Relaxed structures from a DFT study of an As dangling bond (backed by two Ga and one Al) near the interface of Al2O3 on As-terminated GaAs(001)

They can include metastable forms and reference structures, such as a clean host or a free molecule. Learned potentials proposed many of the starting structures, and made any amorphous part.

A reaction's end (Al56As56FGa48H4O78, net moment 1 μB), relaxed in HSE06:
243
Lattice="11.3358 0 0 0 11.3358 0 -0.0883 -0.3394 31.3893" pbc="T T T"
H 8.192 8.026 0.161
As 3.597 3.597 0.293
As 0.872 0.404 0.371
As 7.171 6.943 0.481
As 2.217 7.534 0.58
As 10.34 10.051 0.556
As 4.836 10.169 0.758
As 6.555 0.619 0.908
Ga 8.714 5.144 1.487
Ga 11.227 2.577 1.595
Ga 5.379 2.724 1.741
Ga 2.793 5.441 1.691
Ga 0.237 8.129 1.82
Ga 2.741 11.024 1.915
Ga 5.78 8.258 2.037
Ga 8.606 11.032 2.063
As 7.093 3.974 3.047
As 9.941 6.734 3.046
As 1.369 3.957 3.103
As 4.28 6.76 3.234
As 4.139 1.207 3.272
As 9.984 1.232 3.296
As 1.434 9.597 3.382
As 7.205 9.602 3.445
Ga 8.444 2.594 4.608
Ga 11.308 5.335 4.558
Ga 5.749 5.37 4.6
Ga 2.753 2.631 4.66
Ga 2.874 8.144 4.704
Ga 8.63 8.096 4.688
Ga 0.018 11.087 4.715
Ga 5.631 11.093 4.664
As 4.267 3.991 6.029
As 9.886 3.977 6.042
As 1.401 6.722 6.037
As 1.422 1.167 6.11
As 7.078 1.15 6.053
As 7.132 6.752 6.08
As 4.259 9.626 6.073
As 9.964 9.604 6.082
Ga 5.649 2.558 7.463
Ga 11.299 2.553 7.485
Ga 2.838 5.361 7.482
Ga 8.512 5.352 7.519
Ga 0.037 8.172 7.474
Ga 5.694 8.207 7.466
Ga 2.84 11.047 7.499
Ga 8.495 11.026 7.46
As 4.265 1.133 8.895
As 9.902 1.109 8.893
As 1.407 3.943 8.898
As 7.069 3.94 8.903
As 4.255 6.8 8.881
As 9.936 6.786 8.897
As 1.426 9.595 8.889
As 7.092 9.617 8.896
Ga 2.827 2.525 10.318
Ga 8.479 2.518 10.321
Ga -0.012 5.354 10.316
Ga 5.666 5.384 10.303
Ga 2.836 8.195 10.325
Ga 8.507 8.186 10.311
Ga -0.02 10.99 10.294
Ga 5.686 11.056 10.312
As 1.406 1.065 11.686
As 4.249 3.977 11.711
As 9.857 3.977 11.725
As 1.413 6.747 11.73
As 7.103 6.766 11.739
As 4.254 9.644 11.704
As 9.889 9.596 11.743
As 7.106 1.1 11.768
Ga 11.262 2.473 13.023
Ga 5.7 2.595 13.115
Ga 11.273 8.114 13.121
Ga 5.698 8.245 13.081
Ga 2.82 5.342 13.177
Ga 2.841 11.035 13.154
Ga 8.506 11.003 13.228
Ga 8.458 5.354 13.256
As 1.369 3.794 14.441
As 4.267 1.216 14.494
As 4.311 6.839 14.502
As 1.389 9.519 14.468
As 9.965 1.113 14.557
As 7.046 9.563 14.624
As 7.048 3.91 14.696
As 9.914 6.756 14.677
Ga 11.229 5.057 15.909
Ga 2.84 8.195 15.912
Ga 0.114 10.988 15.919
Ga 5.667 11.154 15.91
Ga 2.801 2.517 16
Ga 5.498 5.333 16.026
Ga 8.54 2.443 16.097
Ga 8.541 8.245 16.136
As 1.934 6.084 16.99
As 3.697 10.22 17.145
As 9.552 10.191 17.15
As 1.865 0.616 17.401
As 3.699 4.378 17.432
As 10.143 3.599 17.507
As 7.057 6.691 17.508
As 7.036 1.037 17.554
H 5.939 2.124 17.723
H 1.474 6.358 18.401
Al 8.693 5.197 18.587
Al 10.014 9.819 19.412
Al 4.22 10.232 19.496
O 9.718 6.096 19.701
Al 6.371 7.369 19.728
O 10.874 8.311 19.951
O 5.034 8.695 20.005
O 5.291 0.259 20.08
O 8.168 4.312 20.136
O 8.382 10.102 20.111
O 2.208 7.456 20.245
O 2.548 10.275 20.156
Al 7.253 0.1 20.28
O 2.708 1.97 20.252
Al 1.462 0.547 20.388
O 5.455 3.219 20.403
Al 1.167 9.045 20.391
O 0.044 10.627 20.408
O 8.24 1.574 20.547
O 5.105 6.228 20.452
Al 4.422 1.765 20.557
O 0.241 1.937 20.593
O 0.334 4.608 20.622
Al 3.917 7.52 20.708
Al 7.226 3.039 20.788
O 2.819 4.657 20.802
Al 1.525 5.88 20.808
O 7.717 7.721 20.798
Al 1.512 3.243 20.935
Al 9.864 4.739 20.924
Al 9.568 7.4 20.924
Al 4.568 4.664 21.119
Al 9.966 1.636 21.267
Al 7.848 9.211 21.862
O 9.669 3.241 22.046
O 9.584 8.879 22.14
O 7.185 10.893 22.104
O 9.708 6.032 22.177
O 1.044 9.021 22.162
O 1.761 0.593 22.253
O 4.38 1.663 22.325
O 3.747 7.682 22.443
Al 10.916 10.098 22.361
O 10.117 0.374 22.473
O 1.296 6.34 22.52
O 6.98 2.865 22.562
O 4.817 4.48 22.835
O 1.459 3.425 22.88
O 4.127 10.208 22.916
Al 3.388 0.352 22.993
Al 2.053 7.881 23.014
O 6.657 8.504 23.171
Al 4.917 8.781 23.271
Al 5.414 2.594 23.413
Al 8.537 3.025 23.384
Al 1.336 1.771 23.535
Al 7.489 0.198 23.734
Al 1.264 5.034 23.719
Al 9.486 5.9 23.902
O 8.615 1.518 24.204
O 11.194 10.315 24.156
O 8.425 4.475 24.318
O 5.993 0.904 24.355
Al 10.03 0.382 24.487
O 2.721 1.09 24.463
O 8.701 7.365 24.452
O 8.633 10.387 24.545
O -0.054 1.778 24.553
Al 4.546 5.022 24.571
O 2.728 5.58 24.583
O 11.042 5.336 24.652
O 2.043 8.459 24.664
Al 6.714 7.632 24.821
O 4.912 3.285 24.923
O 4.91 8.22 24.941
O 6.222 5.902 24.991
Al 9.078 8.861 25.33
Al 0.756 9.497 25.368
Al 7.418 4.829 25.778
Al 3.46 8.96 25.812
O 4.213 10.562 25.925
Al 5.58 0.323 25.978
Al 2.828 0.5 26.145
Al -0.029 1.965 26.321
O 7.556 8.479 26.288
O 10.698 8.737 26.253
O 10.299 0.495 26.443
Al 2.702 6.003 26.394
O 1.876 10.317 26.382
O 4.111 4.993 26.468
Al 10.774 5.096 26.513
O 8.861 5.565 26.553
Al 4.683 3.341 26.695
O 4.428 1.473 26.815
O 1.691 1.834 26.76
O 6.936 -0.003 26.932
O 10.565 3.411 26.915
O 6.499 3.78 26.929
O 1.106 5.588 26.923
O 3.151 7.653 26.977
Al 7.718 8.417 28.02
Al 11.106 8.681 28.06
Al 10.326 0.322 28.2
Al 8.752 5.589 28.32
O 3.723 3.107 28.396
O 10.482 5.453 28.443
Al 1.727 2.331 28.494
Al 6.91 0.109 28.644
O 7.438 6.766 28.59
O 1.003 7.615 28.626
O 9.416 8.633 28.604
O 0.156 10.338 28.641
Al 4.416 1.352 28.713
O 11.213 1.739 28.684
Al 6.739 3.539 28.702
Al 2.876 7.687 28.783
O 8.384 4.007 28.898
Al 0.965 5.718 28.912
O 5.117 -0.279 29.007
O 8.803 0.082 29.049
O 2.639 0.87 29.044
O 6.188 1.895 28.973
Al 10.58 3.502 28.985
O 1.061 3.852 29.028
O 2.854 5.873 29.038
O 5.588 4.846 29.336
O 4.815 7.803 29.278
O 2.893 9.438 29.329
O 7.174 9.558 29.273
Al 1.706 10.743 29.53
Al 3.822 4.468 29.587
Al 6.013 6.543 29.669
Al 4.656 9.536 29.755
Al 8.887 9.837 29.888
F 0.491 5.864 30.563
H 6.856 0.432 30.843
As 9.579 3.1 31.38

A reaction's end (Al56As56FGa48H3O78), relaxed in HSE06:
242
Lattice="11.3358 0 0 0 11.3358 0 -0.0883 -0.3394 31.3893" pbc="T T T"
As 9.673 3.533 0.019
As 3.588 3.556 0.294
As 7.556 7.372 0.289
As 0.867 0.401 0.373
As 1.878 7.232 0.496
As 10.342 10.034 0.564
As 4.86 10.18 0.738
As 6.564 0.614 0.909
Ga 8.632 5.344 1.355
Ga 11.2 2.579 1.597
Ga 5.391 2.725 1.746
Ga 2.793 5.328 1.767
Ga 0.096 8.153 1.902
Ga 5.927 8.226 1.882
Ga 2.768 11.059 1.885
Ga 8.596 10.989 2.076
As 7.105 4.029 2.977
As 9.883 6.71 3.106
As 4.303 6.807 3.119
As 1.337 3.909 3.152
As 4.149 1.208 3.279
As 9.968 1.221 3.278
As 1.478 9.579 3.332
As 7.171 9.59 3.451
Ga 5.715 5.365 4.53
Ga 8.433 2.624 4.562
Ga 11.297 5.337 4.58
Ga 2.747 2.599 4.682
Ga 2.905 8.132 4.67
Ga 8.591 8.1 4.709
Ga 0.015 11.061 4.673
Ga 5.63 11.088 4.667
As 7.08 1.169 6.028
As 4.26 3.998 6.009
As 9.873 3.967 6.04
As 1.419 6.727 6.019
As 1.407 1.128 6.104
As 7.083 6.735 6.061
As 4.254 9.619 6.069
As 9.963 9.599 6.069
Ga 5.648 2.564 7.445
Ga 8.497 11.037 7.44
Ga 11.287 2.534 7.473
Ga 8.485 5.346 7.502
Ga 2.836 5.358 7.475
Ga 0.04 8.169 7.459
Ga 5.68 8.197 7.465
Ga 2.83 11.027 7.5
As 4.261 1.131 8.877
As 9.894 1.103 8.894
As 1.4 3.933 8.88
As 7.06 3.935 8.902
As 4.246 6.793 8.886
As 9.926 6.78 8.872
As 1.418 9.584 8.894
As 7.091 9.617 8.875
Ga 2.822 2.519 10.306
Ga 8.471 2.514 10.319
Ga -0.023 5.345 10.298
Ga 5.66 5.379 10.305
Ga 2.827 8.185 10.331
Ga 8.504 8.184 10.295
Ga -0.027 10.983 10.295
Ga 5.682 11.053 10.297
As 1.403 1.061 11.681
As 4.242 3.969 11.708
As 9.853 3.972 11.721
As 1.4 6.735 11.725
As 7.101 6.765 11.732
As 4.252 9.64 11.697
As 9.881 9.587 11.741
As 7.098 1.092 11.764
Ga 11.258 2.467 13.021
Ga 5.693 2.587 13.113
Ga 11.267 8.106 13.12
Ga 5.696 8.242 13.079
Ga 2.838 11.03 13.15
Ga 2.812 5.333 13.174
Ga 8.499 10.996 13.227
Ga 8.454 5.351 13.252
As 1.363 3.787 14.443
As 4.263 1.209 14.496
As 4.306 6.832 14.498
As 1.385 9.514 14.465
As 9.96 1.105 14.556
As 7.041 9.557 14.629
As 7.043 3.904 14.693
As 9.908 6.75 14.679
Ga 11.224 5.051 15.911
Ga 2.837 8.189 15.91
Ga 0.112 10.982 15.921
Ga 5.662 11.149 15.916
Ga 2.796 2.51 16.002
Ga 5.494 5.327 16.026
Ga 8.536 2.438 16.098
Ga 8.537 8.24 16.143
As 1.93 6.081 16.99
As 3.692 10.214 17.152
As 9.554 10.183 17.159
As 1.861 0.612 17.407
As 3.693 4.373 17.433
As 10.14 3.591 17.509
As 7.054 6.681 17.516
As 7.032 1.034 17.561
H 5.936 2.12 17.73
H 1.475 6.36 18.402
Al 8.693 5.186 18.597
Al 10.012 9.812 19.425
Al 4.214 10.225 19.505
O 9.718 6.084 19.712
Al 6.367 7.36 19.736
O 10.87 8.302 19.962
O 5.028 8.688 20.013
O 5.287 0.25 20.095
O 8.172 4.299 20.148
O 8.378 10.094 20.121
O 2.544 10.266 20.174
Al 7.25 0.093 20.292
O 2.705 1.952 20.277
O 2.203 7.445 20.257
Al 1.458 0.533 20.421
O 5.456 3.208 20.422
Al 1.161 9.035 20.407
O 0.04 10.617 20.428
O 5.101 6.22 20.466
O 8.242 1.563 20.566
Al 4.421 1.755 20.58
O 0.239 1.923 20.615
O 0.335 4.594 20.637
Al 3.913 7.513 20.719
Al 7.228 3.03 20.806
O 2.819 4.641 20.824
Al 1.526 5.866 20.819
O 7.715 7.711 20.806
Al 9.865 4.726 20.935
Al 9.565 7.39 20.933
Al 1.509 3.227 20.957
Al 4.57 4.655 21.137
Al 9.966 1.623 21.293
Al 7.844 9.204 21.868
O 9.67 3.231 22.066
O 9.578 8.87 22.15
O 7.184 10.886 22.117
O 9.712 6.021 22.186
O 1.038 9.011 22.18
O 1.755 0.583 22.289
O 4.378 1.66 22.349
Al 10.91 10.084 22.388
O 10.125 0.365 22.503
O 1.299 6.328 22.53
O 3.741 7.682 22.453
O 6.984 2.861 22.58
O 1.449 3.405 22.903
O 4.824 4.474 22.853
O 4.114 10.206 22.95
Al 3.385 0.355 23.026
Al 2.049 7.871 23.03
O 6.65 8.497 23.175
Al 4.91 8.778 23.285
Al 5.423 2.583 23.436
Al 8.539 3.019 23.407
Al 1.321 1.757 23.574
Al 7.487 0.191 23.747
Al 1.276 5.02 23.724
Al 9.5 5.892 23.912
O 8.614 1.51 24.225
O 11.173 10.279 24.192
O 8.44 4.469 24.343
O 5.99 0.899 24.364
Al 10.02 0.364 24.526
O 2.72 1.097 24.497
O 8.721 7.359 24.455
O -0.058 1.744 24.612
Al 4.572 5.017 24.586
O 2.741 5.567 24.585
O 8.628 10.379 24.555
O 11.06 5.324 24.661
O 2.035 8.435 24.686
Al 6.715 7.634 24.822
O 4.95 3.288 24.95
O 6.245 5.903 25.005
O 4.903 8.213 24.953
Al 9.094 8.854 25.333
Al 0.753 9.475 25.403
Al 7.445 4.845 25.808
Al 3.456 8.967 25.829
Al 5.587 0.332 25.997
O 4.225 10.562 25.953
Al 2.834 0.501 26.178
O 7.554 8.487 26.264
O 10.7 8.711 26.294
Al -0.052 1.927 26.388
Al 2.718 6.005 26.378
O 1.894 10.301 26.389
O 10.272 0.46 26.502
O 4.126 5 26.477
Al 10.787 5.081 26.508
O 8.924 5.565 26.565
Al 4.712 3.353 26.725
O 4.432 1.482 26.828
O 1.676 1.81 26.814
O 6.96 0.026 26.931
O 10.576 3.408 26.949
O 1.126 5.567 26.933
O 6.523 3.805 26.964
O 3.15 7.645 26.99
Al 7.694 8.371 27.988
Al 11.092 8.643 28.111
Al 10.296 0.255 28.271
Al 8.783 5.607 28.335
O 3.783 3.124 28.423
O 10.515 5.476 28.515
O 7.397 6.707 28.485
Al 6.921 0.094 28.645
Al 1.674 2.296 28.55
O 9.384 8.568 28.627
Al 4.432 1.368 28.729
O 11.167 1.714 28.712
Al 6.78 3.543 28.734
O 1.014 7.578 28.675
O 0.175 10.298 28.665
Al 2.924 7.669 28.8
O 8.451 3.989 28.872
Al 1.008 5.681 28.857
O 5.123 -0.266 28.997
O 6.222 1.896 28.988
Al 10.52 3.492 29.003
O 8.778 -0.04 29.125
O 2.645 0.869 29.073
O 1.03 3.838 29.069
O 2.866 5.849 29.078
O 7.08 9.498 29.218
O 4.813 7.758 29.313
O 2.929 9.417 29.347
O 5.65 4.842 29.42
Al 1.734 10.715 29.549
Al 3.888 4.465 29.625
Al 6.091 6.556 29.748
Al 4.73 9.519 29.734
Al 8.766 9.67 29.978
F 0.663 5.901 30.669
H 6.854 0.439 30.843
